Relaxed structures from a DFT study of acetic acid adsorbed on hydroxylated bixbyite In2O3(111), with 3.4 bridging OH per nm²

They can include metastable forms and reference structures, such as a clean host or a free molecule. Learned potentials proposed many of the starting structures, and made any amorphous part.

A slab (C2H16In48O80), relaxed in r2SCAN+rVV10 with the first 49 atoms held:
146
Lattice="14.3236 0 0 -7.1618 12.4046 0 0 0 32" pbc="T T F"
H 4.276 0.312 5.001
H 11.913 3.546 5
H 5.291 8.563 5
H 0.086 6.326 5.257
H -1.729 9.163 5.256
H 1.632 9.319 5.257
O 4.125 0.157 5.938
O 12.12 3.493 5.937
O 5.232 8.755 5.94
O -0.043 6.332 6.211
O 1.694 9.202 6.211
O -1.659 9.272 6.21
O 3.449 5.996 6.622
O -3.696 6.417 6.621
O 0.241 12.394 6.621
O 8.838 3.029 6.812
O 5.363 3.233 6.812
O 7.277 6.14 6.812
O 10.528 0.131 6.859
O 2.008 3.218 6.858
O 8.942 9.053 6.859
In -1.904 5.331 7.169
In 3.492 8.091 7.17
In -1.595 11.385 7.169
In 3.666 1.933 7.328
In 7.031 1.986 7.265
In 10.812 2.209 7.328
In 9.084 5.096 7.264
In 5.364 5.319 7.264
In 7 8.26 7.328
In -0.003 8.269 7.389
In 1.7 5.216 7.525
In -3.497 8.32 7.525
In 1.79 11.269 7.525
In 0.347 2.245 7.673
In -5.394 10.978 7.673
In 5.04 11.583 7.672
O 1.87 0.644 7.817
O 12.826 1.298 7.816
O 6.782 10.46 7.818
O -0.257 4.351 8.133
O 3.517 10.007 8.134
O -3.268 10.448 8.133
O 5.279 0.783 8.196
O 11.002 4.181 8.196
O 5.197 7.437 8.195
O -1.653 7.294 8.305
O 1.667 7.327 8.305
O -0.021 10.185 8.306
O 7.303 2.247 9.326
O 5.439 4.94 9.327
O 8.711 5.215 9.321
O 10.558 1.846 9.509
O 3.481 2.338 9.528
O 7.447 8.217 9.52
O 1.943 4.878 9.687
O -3.898 8.286 9.697
O 1.946 11.646 9.686
O 0.293 2.018 9.845
O 5.255 11.649 9.846
O -5.546 11.138 9.853
In 2.055 0.871 10.158
In 5.415 1.284 10.208
In 12.537 1.346 10.16
In 10.505 4.057 10.204
In 5.557 7.069 10.205
In 6.885 10.182 10.166
In 0.001 4.135 10.308
In -3.565 10.33 10.331
In 3.564 10.337 10.314
In 8.769 1.212 10.426
In 7.157 4.141 10.364
In 3.813 4.215 10.466
In 1.779 6.926 10.456
In 8.901 6.988 10.46
In -2.061 7.38 10.465
In 0.254 10.492 10.459
O -0.288 6.24 10.763
O 1.866 9.032 10.784
O -1.597 9.532 10.822
O -1.933 3.382 10.943
O 5.176 9.034 10.932
O -3.262 12.393 10.973
O 10.824 5.927 11.129
O 3.755 6.417 11.134
O 6.88 0.057 11.156
O 5.6 3.038 11.376
O 8.885 3.331 11.359
O 6.982 6.029 11.374
O 12.653 0.947 12.304
O 1.628 0.993 12.312
O 7.169 10.478 12.287
O 9.218 0.869 12.406
O 0.271 3.939 12.482
O 3.331 4.054 12.473
O 9.007 7.492 12.451
O -3.826 10.227 12.527
O 3.592 10.658 12.488
O 1.479 6.98 12.803
O -1.869 7.559 12.763
O 0.357 10.245 12.854
In -0.35 6.012 12.953
In 2.094 9.084 12.958
In -1.749 9.609 13.033
In -1.688 3.057 13.111
In 5.354 9.402 13.095
In -3.787 12.329 13.096
In 7.136 12.389 13.211
In 7.479 0.052 13.284
In 3.499 6.05 13.328
In 10.645 6.355 13.348
In 9.003 2.988 13.436
In 5.25 3.161 13.442
In 7.278 6.291 13.449
In 10.885 0.183 13.451
In 1.885 2.941 13.479
In 8.757 9.276 13.496
O -2.008 5.04 13.78
O 3.771 8.136 13.769
O -1.69 11.847 13.845
O 7.101 2.132 13.881
O 8.956 5.058 13.872
O 5.467 5.224 13.89
O 10.905 2.273 14.049
O 6.887 8.29 14.018
O 3.683 1.826 14.07
O 0.033 1.94 14.403
O -5.641 11.338 14.37
O 5.452 11.451 14.392
O 2.17 4.786 14.694
O -4.233 8.03 14.728
O 2.009 11.967 14.71
O -2.089 9.991 15.095
H -3.547 8.518 15.207
C -1.962 11.319 15.176
H 5.535 11.327 15.343
H -5.274 11.466 15.253
H -0.11 1.943 15.356
H 4.029 0.488 15.472
O -3.243 11.919 15.523
H 2.297 4.79 15.647
H 1.952 12.349 15.591
H 0.024 11.273 15.965
H 6.379 0.454 16.16
C -0.92 11.774 16.183
H -1.248 11.47 17.175

A slab (C2H16In48O80), relaxed in r2SCAN+rVV10 with the first 49 atoms held:
146
Lattice="14.3236 0 0 -7.1618 12.4046 0 0 0 32" pbc="T T F"
H 4.276 0.312 5.001
H 11.913 3.546 5
H 5.291 8.563 5
H 0.086 6.326 5.257
H -1.729 9.163 5.256
H 1.632 9.319 5.257
O 4.125 0.157 5.938
O 12.12 3.493 5.937
O 5.232 8.755 5.94
O -0.043 6.332 6.211
O 1.694 9.202 6.211
O -1.659 9.272 6.21
O 3.449 5.996 6.622
O -3.696 6.417 6.621
O 0.241 12.394 6.621
O 8.838 3.029 6.812
O 5.363 3.233 6.812
O 7.277 6.14 6.812
O 10.528 0.131 6.859
O 2.008 3.218 6.858
O 8.942 9.053 6.859
In -1.904 5.331 7.169
In 3.492 8.091 7.17
In -1.595 11.385 7.169
In 3.666 1.933 7.328
In 7.031 1.986 7.265
In 10.812 2.209 7.328
In 9.084 5.096 7.264
In 5.364 5.319 7.264
In 7 8.26 7.328
In -0.003 8.269 7.389
In 1.7 5.216 7.525
In -3.497 8.32 7.525
In 1.79 11.269 7.525
In 0.347 2.245 7.673
In -5.394 10.978 7.673
In 5.04 11.583 7.672
O 1.87 0.644 7.817
O 12.826 1.298 7.816
O 6.782 10.46 7.818
O -0.257 4.351 8.133
O 3.517 10.007 8.134
O -3.268 10.448 8.133
O 5.279 0.783 8.196
O 11.002 4.181 8.196
O 5.197 7.437 8.195
O -1.653 7.294 8.305
O 1.667 7.327 8.305
O -0.021 10.185 8.306
O 7.304 2.248 9.325
O 5.438 4.944 9.327
O 8.703 5.208 9.319
O 10.558 1.841 9.511
O 3.48 2.339 9.526
O 7.446 8.218 9.521
O 1.943 4.88 9.686
O -3.903 8.287 9.697
O 1.953 11.645 9.688
O 0.29 2.021 9.843
O -5.544 11.132 9.856
O 5.264 11.646 9.85
In 2.052 0.87 10.148
In 5.414 1.288 10.204
In 12.538 1.345 10.166
In 10.499 4.046 10.201
In 5.556 7.072 10.206
In 6.893 10.182 10.175
In 0 4.138 10.31
In -3.56 10.326 10.334
In 3.571 10.338 10.318
In 8.766 1.208 10.434
In 7.153 4.138 10.366
In 3.812 4.219 10.463
In 1.778 6.929 10.456
In 8.898 6.983 10.453
In -2.064 7.383 10.463
In 0.257 10.493 10.457
O -0.286 6.242 10.76
O 1.879 9.035 10.786
O -1.597 9.543 10.816
O -1.935 3.381 10.945
O 5.192 9.041 10.948
O -3.265 12.386 10.956
O 6.88 0.062 11.142
O 10.811 5.919 11.114
O 3.754 6.431 11.134
O 5.592 3.041 11.375
O 8.881 3.322 11.36
O 6.978 6.03 11.374
O 12.653 0.94 12.311
O 1.621 0.991 12.29
O 7.202 10.479 12.318
O 9.203 0.858 12.419
O 8.997 7.492 12.445
O 0.264 3.948 12.488
O 3.323 4.075 12.465
O 3.608 10.661 12.5
O -3.814 10.221 12.562
O -1.898 7.564 12.711
O 1.471 6.991 12.811
O 0.36 10.249 12.826
In -0.366 6.032 12.951
In 2.096 9.094 12.963
In -1.727 9.622 13.041
In -1.691 3.056 13.109
In 5.362 9.403 13.11
In -3.758 12.368 13.073
In 7.153 12.397 13.212
In 7.437 0.047 13.283
In 3.493 6.056 13.329
In 10.635 6.338 13.322
In 8.989 2.97 13.437
In 5.239 3.161 13.446
In 7.275 6.29 13.449
In 10.869 0.179 13.467
In 1.885 2.949 13.469
In 8.772 9.275 13.491
O -2.015 5.042 13.775
O 3.774 8.142 13.777
O -1.763 11.771 13.768
O 7.08 2.122 13.862
O 8.946 5.045 13.861
O 5.463 5.229 13.89
O 3.664 1.832 14.026
O 10.901 2.267 14.05
O 6.905 8.3 14.04
O 0.038 1.935 14.403
O -5.494 11.42 14.406
O 5.472 11.458 14.409
O 2.176 4.788 14.703
O -4.237 7.992 14.731
O 1.948 11.931 14.692
H -1.727 11.618 14.778
H -3.461 8.359 15.176
O -1.615 9.121 15.171
H -0.103 1.949 15.356
H 5.535 11.332 15.361
H -5.413 11.552 15.358
H 2.365 4.753 15.645
H 1.845 12.15 15.623
C -1.425 9.87 16.201
O -1.464 11.114 16.2
H -0.214 8.572 17.376
C -1.146 9.13 17.484
H -1.934 8.397 17.662
H -1.072 9.818 18.321

A slab (C2H16In48O80), relaxed in r2SCAN+rVV10 with the first 49 atoms held:
146
Lattice="14.3236 0 0 -7.1618 12.4046 0 0 0 32" pbc="T T F"
H 4.276 0.312 5.001
H 11.913 3.546 5
H 5.291 8.563 5
H 0.086 6.326 5.257
H -1.729 9.163 5.256
H 1.632 9.319 5.257
O 4.125 0.157 5.938
O 12.12 3.493 5.937
O 5.232 8.755 5.94
O -0.043 6.332 6.211
O 1.694 9.202 6.211
O -1.659 9.272 6.21
O 3.449 5.996 6.622
O -3.696 6.417 6.621
O 0.241 12.394 6.621
O 8.838 3.029 6.812
O 5.363 3.233 6.812
O 7.277 6.14 6.812
O 10.528 0.131 6.859
O 2.008 3.218 6.858
O 8.942 9.053 6.859
In -1.904 5.331 7.169
In 3.492 8.091 7.17
In -1.595 11.385 7.169
In 3.666 1.933 7.328
In 7.031 1.986 7.265
In 10.812 2.209 7.328
In 9.084 5.096 7.264
In 5.364 5.319 7.264
In 7 8.26 7.328
In -0.003 8.269 7.389
In 1.7 5.216 7.525
In -3.497 8.32 7.525
In 1.79 11.269 7.525
In 0.347 2.245 7.673
In -5.394 10.978 7.673
In 5.04 11.583 7.672
O 1.87 0.644 7.817
O 12.826 1.298 7.816
O 6.782 10.46 7.818
O -0.257 4.351 8.133
O 3.517 10.007 8.134
O -3.268 10.448 8.133
O 5.279 0.783 8.196
O 11.002 4.181 8.196
O 5.197 7.437 8.195
O -1.653 7.294 8.305
O 1.667 7.327 8.305
O -0.021 10.185 8.306
O 7.312 2.263 9.322
O 5.456 4.963 9.338
O 8.712 5.225 9.327
O 10.543 1.833 9.519
O 3.481 2.351 9.524
O 7.456 8.22 9.546
O 1.946 4.886 9.688
O -3.908 8.281 9.708
O 1.954 11.639 9.686
O 0.288 2.021 9.842
O 5.252 11.65 9.842
O -5.556 11.131 9.851
In 6.876 10.197 10.149
In 2.054 0.873 10.163
In 5.407 1.29 10.205
In 12.536 1.344 10.161
In 10.486 4.011 10.183
In 5.571 7.078 10.208
In -0.001 4.139 10.309
In -3.562 10.333 10.336
In 3.559 10.335 10.309
In 8.744 1.19 10.449
In 7.165 4.144 10.365
In 3.821 4.224 10.463
In 1.786 6.928 10.455
In 8.911 6.996 10.502
In -2.05 7.406 10.46
In 0.251 10.485 10.468
O -0.293 6.246 10.765
O 1.884 9.024 10.776
O -1.604 9.525 10.818
O -1.94 3.38 10.945
O 5.186 9.046 10.936
O -3.277 12.388 10.938
O 6.882 0.064 11.099
O 10.826 5.897 11.065
O 3.772 6.435 11.134
O 5.603 3.052 11.377
O 8.881 3.331 11.38
O 7.041 6.066 11.385
O 12.64 0.932 12.303
O 1.642 1.007 12.298
O 7.15 10.52 12.292
O 9.128 0.846 12.452
O 0.273 3.947 12.475
O 3.333 4.09 12.465
O -3.875 10.188 12.522
O 3.59 10.665 12.487
O 9.129 7.478 12.587
O 1.48 6.982 12.794
O -1.935 7.547 12.753
O 0.365 10.221 12.797
In -0.347 6.028 12.951
In 2.081 9.09 12.962
In -1.676 3.017 13.102
In 5.32 9.42 13.093
In -1.754 9.653 13.063
In -3.683 12.364 13.107
In -0.004 0.031 13.219
In 10.692 6.158 13.19
In 7.319 0.02 13.304
In 3.497 6.064 13.328
In 8.961 2.921 13.447
In 8.675 9.378 13.377
In 10.825 0.169 13.465
In 1.896 2.95 13.46
In 5.232 3.167 13.453
In 7.291 6.276 13.462
O -1.782 11.703 13.678
O -1.979 4.998 13.785
O 3.758 8.149 13.784
O 7.052 2.134 13.899
O 8.974 5.025 13.886
O 5.478 5.241 13.89
O 3.663 1.865 14.048
O 10.892 2.256 14.037
O 6.877 8.295 13.966
O 0.009 1.966 14.399
O -5.507 11.486 14.363
O 5.458 11.463 14.397
O 2.165 4.805 14.687
O 1.925 11.922 14.706
O -1.78 9.201 15.19
O -4.807 8.61 15.276
H -5.326 11.514 15.31
H -0.132 1.968 15.352
H 5.513 11.344 15.351
H 2.317 4.785 15.636
H 1.868 12.176 15.632
H -4.16 9.296 15.775
H 8.796 8.371 15.869
C -2.138 10.088 16.031
H -0.11 10.753 16.258
O -3.34 10.275 16.361
H -1.364 11.975 16.622
C -1.087 10.925 16.706
H -1.055 10.672 17.768

A slab (C2H16In48O80), relaxed in r2SCAN+rVV10 with the first 49 atoms held:
146
Lattice="14.3236 0 0 -7.1618 12.4046 0 0 0 32" pbc="T T F"
H 4.276 0.312 5.001
H 11.913 3.546 5
H 5.291 8.563 5
H 0.086 6.326 5.257
H -1.729 9.163 5.256
H 1.632 9.319 5.257
O 4.125 0.157 5.938
O 12.12 3.493 5.937
O 5.232 8.755 5.94
O -0.043 6.332 6.211
O 1.694 9.202 6.211
O -1.659 9.272 6.21
O 3.449 5.996 6.622
O -3.696 6.417 6.621
O 0.241 12.394 6.621
O 8.838 3.029 6.812
O 5.363 3.233 6.812
O 7.277 6.14 6.812
O 10.528 0.131 6.859
O 2.008 3.218 6.858
O 8.942 9.053 6.859
In -1.904 5.331 7.169
In 3.492 8.091 7.17
In -1.595 11.385 7.169
In 3.666 1.933 7.328
In 7.031 1.986 7.265
In 10.812 2.209 7.328
In 9.084 5.096 7.264
In 5.364 5.319 7.264
In 7 8.26 7.328
In -0.003 8.269 7.389
In 1.7 5.216 7.525
In -3.497 8.32 7.525
In 1.79 11.269 7.525
In 0.347 2.245 7.673
In -5.394 10.978 7.673
In 5.04 11.583 7.672
O 1.87 0.644 7.817
O 12.826 1.298 7.816
O 6.782 10.46 7.818
O -0.257 4.351 8.133
O 3.517 10.007 8.134
O -3.268 10.448 8.133
O 5.279 0.783 8.196
O 11.002 4.181 8.196
O 5.197 7.437 8.195
O -1.653 7.294 8.305
O 1.667 7.327 8.305
O -0.021 10.185 8.306
O 7.315 2.256 9.325
O 5.483 4.967 9.336
O 8.743 5.24 9.346
O 10.546 1.83 9.518
O 3.483 2.381 9.506
O 7.468 8.217 9.548
O 1.949 4.898 9.691
O -3.905 8.257 9.703
O 1.94 11.623 9.695
O 0.287 2.03 9.838
O -5.566 11.157 9.828
O 5.255 11.639 9.837
In 2.063 0.89 10.149
In 12.537 1.333 10.133
In 5.427 1.31 10.199
In 10.492 4.026 10.196
In 5.594 7.084 10.206
In 6.893 10.193 10.168
In 0.006 4.145 10.293
In 3.563 10.331 10.312
In -3.558 10.357 10.282
In 7.185 4.151 10.372
In 1.809 6.942 10.45
In 8.747 1.17 10.456
In 3.835 4.238 10.459
In 8.919 7.007 10.545
In -2.058 7.392 10.473
In 0.219 10.454 10.501
O -0.289 6.255 10.772
O 1.88 9.032 10.789
O 3.901 0.032 10.904
O -1.933 3.376 10.943
O 5.198 9.044 10.945
O -1.641 9.487 10.863
O 6.866 0.038 11.115
O 3.792 6.436 11.121
O 10.856 5.888 11.17
O 5.612 3.071 11.375
O 8.889 3.289 11.358
O 7.052 6.074 11.404
O 12.653 0.883 12.267
O 1.634 1.027 12.284
O -3.975 10.306 12.341
O 7.182 10.484 12.309
O 9.105 0.804 12.467
O 0.267 3.96 12.461
O 3.338 4.102 12.464
O 3.608 10.655 12.484
O 9.133 7.488 12.626
O 1.533 6.992 12.784
In -0.275 6.032 12.931
O -1.87 7.495 12.882
O 0.297 10.15 12.852
In -1.64 2.917 13.047
In 2.09 9.12 12.979
In 5.377 9.412 13.108
In -1.996 9.615 13.133
In -3.683 12.383 13.068
In -7.15 12.399 13.195
In 3.521 6.077 13.32
In 10.659 6.194 13.323
In 0.123 12.347 13.315
In 8.935 2.873 13.426
In 1.902 2.953 13.446
In 10.817 0.143 13.467
In 5.243 3.169 13.451
In 7.3 6.294 13.491
In 8.805 9.386 13.484
O -1.831 11.627 13.735
O -1.914 4.907 13.843
O 8.927 4.958 13.83
O 3.79 8.161 13.78
O 7.025 2.074 13.883
O 5.48 5.246 13.897
O 3.667 1.867 14.03
O 10.905 2.243 13.99
O 6.963 8.325 14.04
O 0.004 1.958 14.373
O -5.512 11.507 14.372
O 5.463 11.467 14.395
O 2.109 4.817 14.661
O -3.658 9.229 14.653
O 1.926 11.858 14.689
H -1.999 4.923 14.895
H -3.584 8.449 15.221
H -0.176 1.982 15.319
H 5.532 11.343 15.348
H -5.36 11.566 15.321
O -3.626 6.646 15.488
H 2.216 4.801 15.616
H 1.867 11.965 15.643
O -2.241 5.079 16.291
C -3.09 5.985 16.441
C -3.547 6.345 17.829
H 9.742 6.017 17.945
H -3.537 7.427 17.956
H -2.927 5.864 18.58

A slab (C2H16In48O80), relaxed in r2SCAN+rVV10 with the first 49 atoms held:
146
Lattice="14.3236 0 0 -7.1618 12.4046 0 0 0 32" pbc="T T F"
H 4.276 0.312 5.001
H 11.913 3.546 5
H 5.291 8.563 5
H 0.086 6.326 5.257
H -1.729 9.163 5.256
H 1.632 9.319 5.257
O 4.125 0.157 5.938
O 12.12 3.493 5.937
O 5.232 8.755 5.94
O -0.043 6.332 6.211
O 1.694 9.202 6.211
O -1.659 9.272 6.21
O 3.449 5.996 6.622
O -3.696 6.417 6.621
O 0.241 12.394 6.621
O 8.838 3.029 6.812
O 5.363 3.233 6.812
O 7.277 6.14 6.812
O 10.528 0.131 6.859
O 2.008 3.218 6.858
O 8.942 9.053 6.859
In -1.904 5.331 7.169
In 3.492 8.091 7.17
In -1.595 11.385 7.169
In 3.666 1.933 7.328
In 7.031 1.986 7.265
In 10.812 2.209 7.328
In 9.084 5.096 7.264
In 5.364 5.319 7.264
In 7 8.26 7.328
In -0.003 8.269 7.389
In 1.7 5.216 7.525
In -3.497 8.32 7.525
In 1.79 11.269 7.525
In 0.347 2.245 7.673
In -5.394 10.978 7.673
In 5.04 11.583 7.672
O 1.87 0.644 7.817
O 12.826 1.298 7.816
O 6.782 10.46 7.818
O -0.257 4.351 8.133
O 3.517 10.007 8.134
O -3.268 10.448 8.133
O 5.279 0.783 8.196
O 11.002 4.181 8.196
O 5.197 7.437 8.195
O -1.653 7.294 8.305
O 1.667 7.327 8.305
O -0.021 10.185 8.306
O 7.305 2.252 9.326
O 5.419 4.944 9.336
O 8.719 5.221 9.323
O 10.546 1.848 9.521
O 3.484 2.346 9.543
O 7.446 8.217 9.527
O 1.946 4.88 9.704
O -3.907 8.27 9.682
O 1.953 11.656 9.684
O 5.261 11.642 9.838
O 0.291 2.016 9.854
O -5.561 11.151 9.853
In 2.053 0.888 10.189
In 5.409 1.287 10.202
In 12.529 1.344 10.161
In 10.502 4.054 10.206
In 5.552 7.065 10.209
In 6.885 10.184 10.17
In 0.003 4.137 10.322
In 7.158 4.148 10.339
In -3.581 10.317 10.293
In 3.575 10.344 10.306
In 0.265 10.494 10.449
In 8.755 1.206 10.458
In 3.798 4.207 10.523
In 1.775 6.934 10.459
In 8.9 6.992 10.469
In -2.056 7.384 10.457
O -0.301 6.241 10.769
O 1.897 9.041 10.755
O -1.602 9.526 10.764
O -1.934 3.388 10.943
O -3.273 12.374 10.936
O 5.188 9.031 10.953
O 6.863 0.057 11.127
O 10.832 5.934 11.136
O 3.76 6.386 11.161
O 5.603 3.055 11.367
O 8.878 3.337 11.366
O 6.99 6.032 11.377
O 12.632 0.925 12.278
O 7.188 10.503 12.305
O 1.709 1.047 12.382
O 9.117 0.853 12.459
O 0.279 3.963 12.491
O 9.019 7.493 12.472
O -3.88 10.146 12.454
O 3.604 10.68 12.474
O 3.362 3.997 12.584
O 1.482 7.035 12.737
O -1.85 7.615 12.804
O 0.361 10.223 12.792
In 2.109 9.119 12.94
In -1.76 9.674 12.944
In -0.321 6.029 12.968
In -1.708 3.06 13.104
In 5.361 9.438 13.113
In -3.719 12.25 13.055
In 0.001 0.023 13.2
In 7.316 0.011 13.316
In 3.484 6.093 13.34
In -3.661 6.351 13.331
In 10.832 0.184 13.45
In 8.974 2.964 13.44
In 5.342 3.272 13.423
In 7.307 6.326 13.447
In 8.749 9.307 13.485
In 1.826 3.006 13.652
O -1.812 11.61 13.746
O -2.001 5.061 13.773
O 3.777 8.174 13.776
O 7.064 2.142 13.901
O 8.96 5.057 13.887
O 5.481 5.307 13.912
O 3.866 1.789 14.049
O 10.88 2.269 14.029
O 6.91 8.326 14.046
O -0.149 1.944 14.326
O -5.478 11.416 14.357
O 5.459 11.458 14.384
O 2.02 5.044 14.617
O -4.103 8.132 14.689
O 1.912 11.903 14.68
H 3.813 1.46 14.975
H -0.135 2.02 15.287
H 5.539 11.344 15.338
H -5.237 11.722 15.251
H 2.139 4.939 15.566
H -4.157 8.04 15.644
H 1.853 12.05 15.628
O 1.855 2.67 15.933
O 2.853 0.687 16.256
C 2.224 1.692 16.663
C 1.898 1.792 18.136
H 1.064 2.466 18.317
H 1.702 0.805 18.548
H 2.777 2.191 18.648

A slab (C2H16In48O80), relaxed in r2SCAN+rVV10 with the first 49 atoms held:
146
Lattice="14.3236 0 0 -7.1618 12.4046 0 0 0 32" pbc="T T F"
H 4.276 0.312 5.001
H 11.913 3.546 5
H 5.291 8.563 5
H 0.086 6.326 5.257
H -1.729 9.163 5.256
H 1.632 9.319 5.257
O 4.125 0.157 5.938
O 12.12 3.493 5.937
O 5.232 8.755 5.94
O -0.043 6.332 6.211
O 1.694 9.202 6.211
O -1.659 9.272 6.21
O 3.449 5.996 6.622
O -3.696 6.417 6.621
O 0.241 12.394 6.621
O 8.838 3.029 6.812
O 5.363 3.233 6.812
O 7.277 6.14 6.812
O 10.528 0.131 6.859
O 2.008 3.218 6.858
O 8.942 9.053 6.859
In -1.904 5.331 7.169
In 3.492 8.091 7.17
In -1.595 11.385 7.169
In 3.666 1.933 7.328
In 7.031 1.986 7.265
In 10.812 2.209 7.328
In 9.084 5.096 7.264
In 5.364 5.319 7.264
In 7 8.26 7.328
In -0.003 8.269 7.389
In 1.7 5.216 7.525
In -3.497 8.32 7.525
In 1.79 11.269 7.525
In 0.347 2.245 7.673
In -5.394 10.978 7.673
In 5.04 11.583 7.672
O 1.87 0.644 7.817
O 12.826 1.298 7.816
O 6.782 10.46 7.818
O -0.257 4.351 8.133
O 3.517 10.007 8.134
O -3.268 10.448 8.133
O 5.279 0.783 8.196
O 11.002 4.181 8.196
O 5.197 7.437 8.195
O -1.653 7.294 8.305
O 1.667 7.327 8.305
O -0.021 10.185 8.306
O 7.304 2.235 9.327
O 5.445 4.931 9.321
O 8.695 5.199 9.312
O 10.56 1.84 9.511
O 3.484 2.335 9.529
O 7.448 8.22 9.52
O 1.942 4.873 9.689
O -3.904 8.288 9.698
O 1.948 11.649 9.688
O 0.29 2.033 9.847
O -5.54 11.132 9.86
O 5.262 11.648 9.854
In 2.049 0.875 10.145
In 5.415 1.286 10.205
In 12.543 1.35 10.166
In 10.493 4.036 10.196
In 5.565 7.07 10.201
In 6.892 10.184 10.174
In -0.006 4.158 10.335
In -3.553 10.322 10.332
In 3.568 10.338 10.323
In 8.769 1.208 10.431
In 7.152 4.134 10.363
In 8.895 6.977 10.449
In 3.815 4.218 10.464
In 1.782 6.919 10.46
In -2.074 7.361 10.454
In 0.261 10.49 10.452
O -0.298 6.248 10.781
O 1.878 9.041 10.781
O -1.591 9.547 10.813
O -1.938 3.382 10.948
O 5.192 9.042 10.949
O -3.263 12.383 10.961
O 10.782 5.905 11.1
O 3.783 6.407 11.118
O 6.867 0.051 11.168
O 5.603 3.032 11.378
O 8.875 3.314 11.361
O 6.99 6.029 11.367
O 1.615 0.996 12.286
O 12.652 0.951 12.315
O 7.203 10.484 12.318
O 9.214 0.856 12.412
O 8.995 7.498 12.444
O 0.252 3.975 12.524
O 3.341 4.045 12.473
O 3.594 10.654 12.51
O -3.791 10.23 12.582
O 1.537 6.951 12.703
O -1.97 7.556 12.658
O 0.362 10.247 12.837
In -0.359 6.116 13.033
In 2.084 9.052 12.964
In -1.71 9.582 13.025
In -1.697 3.088 13.111
In 5.35 9.401 13.11
In -3.777 12.364 13.062
In 14.308 0 13.209
In 7.465 0.034 13.279
In 3.51 6.047 13.318
In 10.618 6.329 13.306
In 8.986 2.968 13.435
In 5.235 3.152 13.445
In 7.271 6.293 13.443
In 10.88 0.181 13.459
In 1.877 2.956 13.476
In 8.76 9.28 13.486
O -2.032 5.062 13.784
O 3.777 8.134 13.785
O 7.08 2.095 13.88
O 8.937 5.042 13.863
O 5.479 5.217 13.874
O -1.754 11.732 13.869
O 3.671 1.801 14.029
O 6.896 8.302 14.034
O 10.899 2.271 14.052
O 0.051 1.928 14.416
O -5.503 11.422 14.408
O 5.472 11.461 14.409
O 2.305 4.75 14.709
O -4.268 8.014 14.741
O 1.956 11.962 14.723
H -1.803 11.662 14.832
O -0.132 7.447 14.934
H -3.552 8.423 15.241
O -1.585 9.143 15.183
H -0.083 1.929 15.37
H 5.528 11.332 15.361
H -5.451 11.556 15.36
H 1.832 5.094 15.471
C -0.9 8.156 15.624
H 1.886 12.319 15.614
C -1.064 7.829 17.085
H -1.812 7.034 17.159
H -0.132 7.446 17.494
H -1.415 8.688 17.651
